Relaxed crystal structures

BeGa2GeN4 (P3m1), relaxed in r2SCAN:
{"group": "P3m1", "cell": {"a": 3.117, "c": 10.039}, "sites": [["Be", "1a", 0, 0, 0], ["Ga", "1a", 0, 0, 0.4842], ["Ga", "1b", "1/3", "2/3", 0.2243], ["Ge", "1b", "1/3", "2/3", 0.7689], ["N", "1a", 0, 0, 0.1696], ["N", "1a", 0, 0, 0.6898], ["N", "1b", "1/3", "2/3", 0.4297], ["N", "1b", "1/3", "2/3", 0.9443]]}

BeGa2GeN4 (Pna21), relaxed in r2SCAN:
{"group": "Pna2_1", "cell": {"a": 10.631, "b": 6.153, "c": 5.011}, "sites": [["Be", "4a", 0.0857, 0.2458, 0], ["Ga", "4a", 0.0797, 0.7504, -0.0012], ["Ge", "4a", 0.8349, 0.0016, 0.0005], ["Ga", "4a", 0.8337, 0.5004, -0.0007], ["N", "4a", 0.0883, 0.2425, 0.3545], ["N", "4a", 0.0742, 0.7551, 0.3879], ["N", "4a", 0.838, 0.9869, 0.3728], ["N", "4a", 0.8334, 0.5149, 0.3882]]}

BeGa2GeN4 (Pc), relaxed in r2SCAN:
{"group": "Pn", "cell": {"a": 6.147, "b": 16.041, "c": 5.013, "beta": 90}, "sites": [["Be", "2a", 0.75, 0.0533, 0], ["Ge", "2a", 0.2523, 0.0529, 0.0037], ["Be", "2a", -0.0004, 0.1045, 0.5016], ["Ge", "2a", 0.5019, 0.105, 0.5032], ["Be", "2a", 0.5013, 0.2122, 0.01], ["Ge", "2a", -0.0033, 0.2106, 0.0104], ["Ga", "2a", 0.2505, 0.2674, 0.5101], ["Ga", "2a", 0.748, 0.2677, 0.5092], ["Ga", "2a", 0.2503, 0.3808, 0.0126], ["Ga", "2a", 0.7479, 0.3812, 0.0125], ["Ga", "2a", -0.0007, 0.4429, 0.5131], ["Ga", "2a", 0.4991, 0.4433, 0.5125], ["N", "2a", 0.7568, 0.055, 0.3703], ["N", "2a", 0.2457, 0.0514, 0.384], ["N", "2a", 0.9952, 0.1031, 0.871], ["N", "2a", 0.5065, 0.1071, 0.883], ["N", "2a", 0.4995, 0.2115, 0.3635], ["N", "2a", -0.0008, 0.2075, 0.3831], ["N", "2a", 0.2542, 0.2646, 0.8984], ["N", "2a", 0.7426, 0.265, 0.8974], ["N", "2a", 0.2493, 0.3822, 0.3952], ["N", "2a", 0.7491, 0.3823, 0.3949], ["N", "2a", -0.0008, 0.4421, 0.8953], ["N", "2a", 0.4989, 0.4424, 0.8946]]}

BeGa2GeN4 (C2221), relaxed in r2SCAN:
{"group": "C222_1", "cell": {"a": 7.332, "b": 7.585, "c": 6.146}, "sites": [["Be", "4a", 0.1818, 0, 0], ["Ga", "4a", 0.8283, 0, 0], ["Ge", "4b", 0, 0.6784, 0.25], ["Ga", "4b", 0, 0.3198, 0.25], ["N", "8c", 0.3117, 0.9918, 0.7643], ["N", "8c", 0.5174, 0.3191, 0.0076]]}
